Relaxed structures: I4/mmm Sr2TiO4(001) on Imma Zn2SnO4(001) [spinel (100)]

5 cells of Sr2TiO4(001) on 2 of Zn2SnO4(001), with [120] along [110]; the film is strained by +1.6% and −2.5% in the plane and +0.5% along its normal. The learned potential PET-MAD placed the film on the substrate, for up to three pairs of terminations. DFT then relaxed up to 6 Å on each side of the interface, with the rest of the substrate held and the rest of the film rigid, and the same atoms of each slab alone.

The interface (156 O, 24 Sn, 30 Sr, 15 Ti and 48 Zn atoms), relaxed in r2SCAN+rVV10:
273
Lattice="5.9844 6.236 0 -5.9844 6.236 0 0 0 56" pbc="T T F"
O -1.321 1.557 6.638
O 1.316 1.557 6.639
O -1.34 4.676 6.573
O 1.336 4.676 6.576
O -1.321 7.793 6.638
O 1.316 7.793 6.639
O -1.34 10.912 6.573
O 1.336 10.912 6.576
Sn -0.002 3.121 6.785
Sn -0.002 6.23 6.785
Sn -0.002 9.357 6.785
Sn -0.001 12.466 6.785
Zn -2.993 4.674 7.753
Zn 2.992 4.674 7.753
O -0.005 0.104 8.791
O -0.004 3.012 8.792
O -0.005 6.34 8.791
Zn -4.465 7.793 8.785
Zn -1.53 7.794 8.78
Zn 1.52 7.793 8.785
Zn 4.455 7.794 8.78
O -0.004 9.248 8.792
O -2.996 6.318 8.906
O 2.989 6.318 8.906
O -2.996 9.268 8.907
O 2.988 9.268 8.907
Zn 0 4.676 9.818
Zn -0.001 10.912 9.818
Sn -2.992 3.117 10.957
O -4.382 4.675 10.998
O -1.604 4.677 10.997
O 1.602 4.675 10.998
O 4.38 4.677 10.997
Sn -2.993 6.235 10.957
Sn 2.992 6.235 10.957
O -4.384 7.794 10.952
O -1.602 7.793 10.953
O 1.601 7.794 10.952
O 4.383 7.793 10.953
Sn -2.992 9.353 10.957
Zn 0 1.559 12.181
Zn 0 7.795 12.181
O -2.992 3.224 12.997
O 2.992 3.224 12.997
O -2.992 6.13 12.997
O 2.992 6.13 12.997
Zn -4.488 4.677 13.124
Zn -1.496 4.677 13.124
Zn 1.496 4.677 13.124
Zn 4.488 4.677 13.124
O 0 3.224 13.251
O 0 6.13 13.251
O 0 9.46 13.251
O 0 12.366 13.251
Zn -2.992 7.795 14.067
Zn 2.992 7.795 14.067
Sn 0 0 15.289
O -1.399 1.559 15.295
O 1.399 1.559 15.295
Sn 0 3.118 15.289
O -1.399 4.677 15.283
O 1.399 4.677 15.283
Sn 0 6.236 15.289
O -1.399 7.795 15.295
O 1.399 7.795 15.295
Sn 0 9.354 15.289
O -1.399 10.913 15.283
O 1.399 10.913 15.283
Zn -2.992 4.677 16.511
Zn 2.992 4.677 16.511
O 0 0.106 17.327
O 0 3.013 17.327
O 0 6.341 17.327
O 0 9.248 17.327
Zn -1.496 1.559 17.454
Zn 1.496 1.559 17.454
Zn -1.496 7.795 17.454
Zn 1.496 7.795 17.454
O -2.992 6.341 17.581
O 2.992 6.341 17.581
O -2.992 9.248 17.581
O 2.992 9.248 17.581
Zn 0 4.677 18.397
Zn 0 10.913 18.397
Sn -2.992 3.118 19.619
Sn 2.992 3.118 19.619
O -4.391 4.677 19.625
O -1.593 4.677 19.625
O 1.593 4.677 19.625
O 4.391 4.677 19.625
Sn -2.992 6.236 19.619
Sn 2.992 6.236 19.619
O -4.391 7.795 19.613
O -1.593 7.795 19.613
O 1.593 7.795 19.613
O 4.391 7.795 19.613
Zn 0 1.559 20.841
Zn 0 7.795 20.841
O -2.992 3.224 21.657
O 2.992 3.224 21.657
O -2.992 6.13 21.657
O 2.992 6.13 21.657
Zn -4.488 4.677 21.784
Zn -1.496 4.677 21.784
Zn 1.496 4.677 21.784
Zn 4.488 4.677 21.784
O 0 3.224 21.911
O 0 6.13 21.911
O 0 9.46 21.911
O 0 12.366 21.911
Zn -2.992 7.795 22.727
Zn 2.992 7.795 22.727
Sn 0 0 23.949
Sn 0 3.118 23.949
O -1.399 4.677 23.943
O 1.399 4.677 23.943
Sn 0 6.236 23.949
Sn 0 9.354 23.949
O -1.399 10.913 23.943
O 1.399 10.913 23.943
O -1.399 1.559 23.954
O 1.399 1.559 23.954
O -1.399 7.795 23.954
O 1.399 7.795 23.954
Zn -2.992 4.677 25.171
Zn 2.992 4.677 25.171
O 0.02 0.119 25.977
O -0.019 2.999 25.976
O 0 6.335 25.983
O 0.001 9.255 25.983
Zn -1.531 1.627 26.096
O 2.954 6.407 26.121
Zn -4.453 7.726 26.096
Zn -1.478 7.713 26.125
Zn 1.479 7.877 26.126
O -2.954 9.184 26.12
O -2.956 6.278 26.349
O 2.958 9.312 26.35
Zn -0.153 4.661 27.015
Zn 0.155 10.929 27.016
O 1.58 4.618 28.03
O 4.405 4.736 28.03
Sn 2.911 6.243 28.117
Sn -2.909 9.347 28.116
O -4.327 7.803 28.213
O 4.329 7.786 28.215
O -1.543 7.767 28.337
O 1.546 7.823 28.337
O -1.596 4.631 28.446
O -4.385 4.723 28.447
Sn -2.929 6.223 28.442
Sn 2.932 9.368 28.443
Zn 0.002 1.557 29.27
Zn 0.003 7.794 29.83
Zn 1.239 4.69 29.994
Zn -1.237 10.897 29.994
O 3.191 3.402 30.09
O 2.792 5.955 30.092
O -2.692 2.945 30.491
O -3.287 6.409 30.491
O 0.427 2.954 30.625
O 5.562 6.395 30.624
O -0.114 5.945 30.695
O 0.116 9.643 30.693
Zn -1.204 4.234 30.87
Zn -4.774 5.116 30.869
Zn 3.756 7.3 30.996
Zn -3.748 8.289 30.996
O 3.492 6.803 32.847
O -3.476 8.785 32.846
O -1.297 4.103 32.871
O -4.673 5.243 32.87
Sr 1.142 5.503 32.938
Sr -1.12 10.093 32.941
Sr 0.005 1.563 32.987
Sr -2.286 6.476 32.964
O 0.011 7.794 33.036
Sr 2.309 9.117 32.972
O 0.614 3.434 34.723
O 3.001 4.675 34.699
O 5.386 5.913 34.721
Ti 2.405 2.808 34.841
Ti 3.599 6.554 34.845
O -1.769 2.184 34.889
Ti -1.189 4.044 34.873
O -2.984 4.674 34.925
Ti -4.776 5.318 34.871
O -0.587 5.907 34.894
O -4.199 7.165 34.886
O 1.81 7.158 34.944
Ti 0.01 7.798 34.901
O -1.793 8.425 34.941
O 0.605 9.678 34.897
Sr 0.011 1.561 36.684
Sr 1.207 5.294 36.678
Sr -2.375 6.554 36.686
Sr 2.392 9.041 36.686
Sr -1.189 10.299 36.678
O 2.35 2.868 36.807
O -1.133 4.024 36.844
O -4.833 5.329 36.843
O 3.655 6.481 36.808
O 0.009 7.792 36.913
O 0.011 1.558 39.158
O 1.208 5.3 39.158
O -2.383 6.547 39.158
O 2.405 9.041 39.158
O -1.186 10.289 39.158
Sr 2.404 2.807 39.311
Sr -1.187 4.054 39.311
Sr -4.778 5.301 39.311
Sr 3.6 6.548 39.311
Sr 0.01 7.796 39.311
Ti 0.01 1.559 41.154
O -1.785 2.182 41.155
O 0.609 3.43 41.154
O -2.982 4.677 41.154
O 3.003 4.676 41.155
Ti 1.207 5.301 41.154
O -0.588 5.923 41.155
O 5.396 5.924 41.154
Ti -2.384 6.548 41.154
O -4.179 7.17 41.155
O 1.806 7.172 41.154
O -1.785 8.419 41.154
Ti 2.404 9.042 41.154
O 0.609 9.665 41.155
Ti -1.187 10.29 41.154
Sr 2.404 2.807 42.997
Sr -1.187 4.054 42.997
Sr -4.778 5.301 42.997
Sr 3.6 6.548 42.997
Sr 0.01 7.796 42.997
O 0.01 1.559 43.151
O 1.207 5.301 43.151
O -2.383 6.548 43.151
O 2.404 9.042 43.151
O -1.187 10.29 43.151
O 2.402 2.803 45.473
O -1.188 4.05 45.473
O -4.779 5.297 45.473
O 3.599 6.544 45.473
O 0.009 7.791 45.473
Sr 0.008 1.565 45.624
Sr 1.205 5.307 45.624
Sr -2.385 6.554 45.624
Sr 2.402 9.048 45.624
Sr -1.189 10.296 45.624
O -1.789 2.182 47.483
Ti 2.401 2.815 47.491
O 0.605 3.427 47.473
Ti -1.189 4.062 47.491
O -2.985 4.674 47.473
O 2.999 4.676 47.483
Ti -4.78 5.309 47.491
O -0.592 5.923 47.483
O 5.393 5.921 47.473
Ti 3.598 6.556 47.491
O -4.182 7.171 47.483
O 1.802 7.168 47.473
Ti 0.008 7.803 47.491
O -1.788 8.415 47.473
O 0.605 9.665 47.483
Sr 0.007 1.57 49.277
Sr 1.204 5.312 49.277
Sr -2.386 6.559 49.277
Sr 2.401 9.054 49.277
Sr -1.19 10.301 49.277
O 2.403 2.8 49.437
O -1.188 4.047 49.437
O -4.779 5.294 49.437
O 3.599 6.542 49.437
O 0.009 7.789 49.437

The strained slab of I4/mmm Sr2TiO4(001) alone (60 O, 30 Sr and 15 Ti atoms), relaxed in r2SCAN+rVV10:
105
Lattice="5.9844 6.236 0 -5.9844 6.236 0 0 0 30.24" pbc="T T F"
O 2.411 2.801 6.844
O -1.179 4.049 6.844
O -4.771 5.295 6.844
O 3.608 6.543 6.844
O 0.017 7.79 6.845
Sr 0.013 1.566 7.008
Sr 1.209 5.309 7.008
Sr -2.38 6.555 7.008
Sr 2.405 9.049 7.008
Sr -1.184 10.296 7.008
O -1.78 2.18 8.799
Ti 2.408 2.81 8.794
O 0.614 3.427 8.809
Ti -1.182 4.057 8.794
O -2.977 4.674 8.808
O 3.007 4.675 8.799
Ti -4.773 5.305 8.793
O -0.584 5.922 8.8
O 5.401 5.921 8.809
Ti 3.605 6.552 8.794
O -4.174 7.169 8.799
O 1.811 7.168 8.809
Ti 0.015 7.799 8.795
O -1.78 8.415 8.809
O 0.613 9.663 8.8
Sr 0.015 1.561 10.662
Sr 1.212 5.303 10.662
Sr -2.38 6.549 10.662
Sr 2.409 9.045 10.662
Sr -1.183 10.292 10.662
O 2.41 2.803 10.808
O -1.181 4.05 10.808
O -4.771 5.297 10.808
O 3.607 6.545 10.808
O 0.017 7.792 10.808
O 0.017 1.557 13.123
O 1.214 5.298 13.123
O -2.376 6.546 13.123
O 2.411 9.04 13.123
O -1.18 10.287 13.123
Sr 2.41 2.805 13.277
Sr -1.181 4.053 13.277
Sr -4.771 5.3 13.277
Sr 3.607 6.547 13.277
Sr 0.016 7.794 13.277
Ti 0.017 1.558 15.12
O -1.779 2.18 15.12
O 0.615 3.429 15.119
O -2.976 4.676 15.119
O 3.009 4.675 15.12
Ti 1.214 5.299 15.12
O -0.582 5.922 15.12
O 5.403 5.923 15.119
Ti -2.377 6.547 15.12
O -4.172 7.169 15.12
O 1.812 7.17 15.119
O -1.779 8.418 15.119
Ti 2.41 9.041 15.12
O 0.615 9.664 15.12
Ti -1.18 10.288 15.12
Sr 2.41 2.805 16.963
Sr -1.181 4.053 16.963
Sr -4.771 5.3 16.963
Sr 3.607 6.547 16.963
Sr 0.016 7.794 16.963
O 0.017 1.558 17.117
O 1.214 5.299 17.117
O -2.377 6.547 17.117
O 2.41 9.041 17.117
O -1.18 10.288 17.117
O 2.409 2.801 19.439
O -1.182 4.048 19.439
O -4.772 5.296 19.439
O 3.606 6.543 19.439
O 0.015 7.79 19.439
Sr 0.015 1.564 19.59
Sr 1.211 5.305 19.59
Sr -2.379 6.553 19.59
Sr 2.408 9.047 19.59
Sr -1.182 10.294 19.59
O -1.782 2.181 21.448
O 0.612 3.425 21.439
O -2.979 4.673 21.439
O 3.005 4.675 21.448
O -0.585 5.922 21.448
O 5.399 5.92 21.439
O -4.176 7.169 21.448
O 1.809 7.167 21.439
O -1.782 8.414 21.439
O 0.612 9.664 21.448
Ti 2.408 2.813 21.457
Ti -1.183 4.061 21.457
Ti -4.774 5.308 21.457
Ti 3.605 6.555 21.457
Ti 0.014 7.802 21.457
Sr 0.014 1.569 23.243
Sr 1.211 5.311 23.243
Sr -2.38 6.558 23.243
Sr 2.408 9.052 23.243
Sr -1.183 10.3 23.243
O 2.409 2.799 23.402
O -1.182 4.046 23.402
O -4.772 5.293 23.402
O 3.606 6.54 23.402
O 0.015 7.787 23.402

The interface (156 O, 24 Sn, 30 Sr, 15 Ti and 48 Zn atoms), relaxed in r2SCAN+rVV10:
273
Lattice="5.9844 6.236 0 -5.9844 6.236 0 0 0 57.6" pbc="T T F"
Zn -3.006 4.676 7.186
Zn 2.978 4.676 7.186
O -0.004 0.123 7.436
O -0.002 2.992 7.436
O -0.004 6.359 7.436
O -0.002 9.228 7.436
Zn -1.316 1.558 7.572
Zn 1.309 1.557 7.578
O -2.995 6.438 7.625
O 2.989 6.438 7.625
Zn -1.316 7.794 7.572
Zn 1.309 7.793 7.578
O -2.995 9.149 7.624
O 2.989 9.149 7.624
Zn -0.003 4.676 8.301
Zn -0.003 10.912 8.301
O -4.354 4.675 9.661
O -1.631 4.677 9.664
O 1.63 4.675 9.661
O 4.353 4.677 9.664
Sn -2.993 6.254 9.735
Sn 2.992 6.254 9.735
O -4.377 7.794 9.737
O -1.608 7.794 9.738
O 1.607 7.794 9.737
O 4.376 7.794 9.738
Sn -2.992 9.334 9.734
Sn 2.992 9.334 9.734
Zn 0.001 1.558 10.936
Zn 0.001 7.794 10.936
O -2.993 3.232 11.768
O 2.992 3.232 11.768
O -2.993 6.123 11.768
O 2.992 6.123 11.768
Zn -4.488 4.677 11.862
Zn -1.496 4.677 11.862
Zn 1.496 4.677 11.862
Zn 4.488 4.677 11.862
O 0 3.224 11.989
O 0 6.13 11.989
O 0 9.46 11.989
O 0 12.366 11.989
Zn -2.992 7.795 12.805
Zn 2.992 7.795 12.805
Sn 0 0 14.027
O -1.399 1.559 14.033
O 1.399 1.559 14.033
Sn 0 3.118 14.027
O -1.399 4.677 14.021
O 1.399 4.677 14.021
Sn 0 6.236 14.027
O -1.399 7.795 14.033
O 1.399 7.795 14.033
Sn 0 9.354 14.027
O -1.399 10.913 14.021
O 1.399 10.913 14.021
Zn -2.992 4.677 15.249
Zn 2.992 4.677 15.249
O 0 0.106 16.065
O 0 3.013 16.065
O 0 6.341 16.065
O 0 9.248 16.065
Zn -1.496 1.559 16.192
Zn 1.496 1.559 16.192
Zn -1.496 7.795 16.192
Zn 1.496 7.795 16.192
O -2.992 6.341 16.319
O 2.992 6.341 16.319
O -2.992 9.248 16.319
O 2.992 9.248 16.319
Zn 0 4.677 17.135
Zn 0 10.913 17.135
Sn -2.992 3.118 18.357
Sn 2.992 3.118 18.357
O -4.391 4.677 18.362
O -1.593 4.677 18.362
O 1.593 4.677 18.362
O 4.391 4.677 18.362
Sn -2.992 6.236 18.357
Sn 2.992 6.236 18.357
O -4.391 7.795 18.351
O -1.593 7.795 18.351
O 1.593 7.795 18.351
O 4.391 7.795 18.351
Zn 0 1.559 19.578
Zn 0 7.795 19.578
O -2.992 3.224 20.395
O 2.992 3.224 20.395
O -2.992 6.13 20.395
O 2.992 6.13 20.395
Zn -4.488 4.677 20.522
Zn -1.496 4.677 20.522
Zn 1.496 4.677 20.522
Zn 4.488 4.677 20.522
O 0 3.224 20.648
O 0 6.13 20.648
O 0 9.46 20.648
O 0 12.366 20.648
Zn -2.992 7.795 21.465
Zn 2.992 7.795 21.465
Sn 0 0 22.686
O -1.399 1.559 22.692
O 1.399 1.559 22.692
Sn 0 3.118 22.686
O -1.399 4.677 22.681
O 1.399 4.677 22.681
Sn 0 6.236 22.686
O -1.399 7.795 22.692
O 1.399 7.795 22.692
Sn 0 9.354 22.686
O -1.399 10.913 22.681
O 1.399 10.913 22.681
Zn -2.992 4.677 23.908
Zn 2.992 4.677 23.908
O 0 0.106 24.725
O 0 3.013 24.725
O 0 6.341 24.725
O 0 9.248 24.725
Zn -1.496 1.559 24.851
Zn 1.496 1.559 24.851
Zn -1.496 7.795 24.851
Zn 1.496 7.795 24.851
O -2.992 6.341 24.978
O 2.992 6.341 24.978
O -2.992 9.248 24.978
O 2.992 9.248 24.978
Zn 0 4.677 25.794
Zn 0 10.913 25.794
Sn -2.982 3.136 27.016
O -4.394 4.68 27.022
O -1.59 4.671 27.022
O 1.611 4.662 27.014
O 4.375 4.693 27.015
Sn -3.002 6.216 27.016
Sn 2.988 6.248 27.007
O -4.396 7.784 27.034
O -1.623 7.777 26.96
O 1.621 7.813 26.96
O 4.399 7.805 27.033
Sn -2.988 9.344 27.006
Zn -0.001 7.797 28.058
Zn 0.001 1.558 28.302
O 3.012 3.168 29.047
O 0.032 6.073 29.015
O 2.973 6.189 29.048
O -0.033 9.517 29.022
O -2.988 3.261 29.062
Zn 1.543 4.569 29.142
Zn 4.441 4.788 29.145
O -2.997 6.088 29.061
Zn -1.488 4.618 29.257
Zn -4.497 4.731 29.256
O 0.039 3.193 29.428
O -0.036 12.396 29.43
Zn -3.094 7.719 30.14
Zn 3.092 7.871 30.149
Sn 0.209 6.292 30.965
Sn -0.215 9.299 30.974
O -1.346 7.661 31.159
O 1.34 7.928 31.171
O 1.544 4.784 31.304
O -1.542 10.813 31.308
O -1.386 1.675 31.484
Sn 0.184 3.169 31.503
O -1.109 4.828 31.459
Sn 5.81 6.187 31.506
O -4.591 7.679 31.481
O 1.11 10.759 31.463
O 0.429 3.306 33.529
Sr 3 4.68 33.545
O 5.581 6.051 33.534
O 1.707 7.099 33.888
Sr -4.091 7.187 33.944
O -1.648 8.482 33.879
Sr -1.855 2.157 33.953
O -2.969 4.67 33.991
Sr -0.709 5.804 33.996
Sr 0.755 9.771 33.991
O 2.394 2.822 35.675
O 3.634 6.528 35.693
Ti 1.781 7.113 35.722
Ti -1.741 8.469 35.712
O 0.023 1.556 35.795
Ti -2.972 4.673 35.838
O 1.172 5.239 35.77
O -4.779 5.328 35.846
O -2.35 6.566 35.836
O 2.392 9.019 35.844
O -1.128 10.344 35.768
Ti 0.621 3.4 35.946
O -1.161 4.021 35.855
Ti 5.404 5.944 35.942
O 0.021 7.792 35.92
Sr 3.015 4.673 37.629
Sr -1.871 2.171 37.658
Sr -0.583 5.987 37.656
Sr -4.071 7.172 37.656
Sr 0.62 9.601 37.656
O 0.677 3.374 37.802
O 5.359 5.966 37.801
O 1.869 7.072 37.833
O -1.828 8.51 37.83
O -2.972 4.678 37.861
O -1.773 2.178 40.133
O 3.014 4.672 40.133
O -0.576 5.919 40.133
O -4.167 7.167 40.133
O 0.621 9.661 40.133
Sr 0.62 3.426 40.287
Sr -2.971 4.673 40.287
Sr 5.407 5.921 40.287
Sr 1.817 7.168 40.287
Sr -1.774 8.415 40.287
O 0.022 1.554 42.13
Ti -1.774 2.179 42.13
O 2.416 2.802 42.129
O -1.175 4.05 42.129
Ti 3.014 4.673 42.13
O -4.766 5.297 42.129
O 1.219 5.296 42.13
Ti -0.577 5.92 42.13
O -2.372 6.543 42.13
O 3.612 6.544 42.129
Ti -4.168 7.167 42.13
O 0.022 7.791 42.129
O 2.416 9.037 42.13
Ti 0.62 9.662 42.13
O -1.175 10.284 42.13
Sr 0.62 3.426 43.972
Sr -2.971 4.673 43.972
Sr 5.407 5.921 43.972
Sr 1.817 7.168 43.972
Sr -1.774 8.415 43.972
O -1.774 2.179 44.127
O 3.014 4.673 44.127
O -0.577 5.92 44.127
O -4.167 7.167 44.127
O 0.62 9.662 44.127
O 0.619 3.422 46.449
O -2.972 4.669 46.449
O 5.406 5.917 46.449
O 1.815 7.164 46.449
O -1.775 8.411 46.449
Sr -1.776 2.185 46.599
Sr 3.012 4.679 46.599
Sr -0.579 5.926 46.599
Sr -4.169 7.173 46.599
Sr 0.618 9.668 46.599
O 2.412 2.799 48.448
O -1.178 4.046 48.448
O -4.769 5.293 48.448
O 3.609 6.541 48.448
O 0.019 7.788 48.448
O 0.018 1.554 48.458
Ti 0.617 3.434 48.466
Ti -2.973 4.681 48.466
O 1.215 5.296 48.458
Ti 5.405 5.929 48.466
O -2.376 6.543 48.458
Ti 1.814 7.176 48.466
Ti -1.776 8.423 48.466
O 2.412 9.037 48.458
O -1.179 10.285 48.458
Sr -1.776 2.19 50.252
Sr 3.011 4.684 50.252
Sr -0.58 5.931 50.252
Sr -4.17 7.179 50.252
Sr 0.617 9.673 50.252
O 0.619 3.419 50.412
O -2.972 4.667 50.412
O 5.406 5.914 50.412
O 1.815 7.161 50.412
O -1.775 8.408 50.412
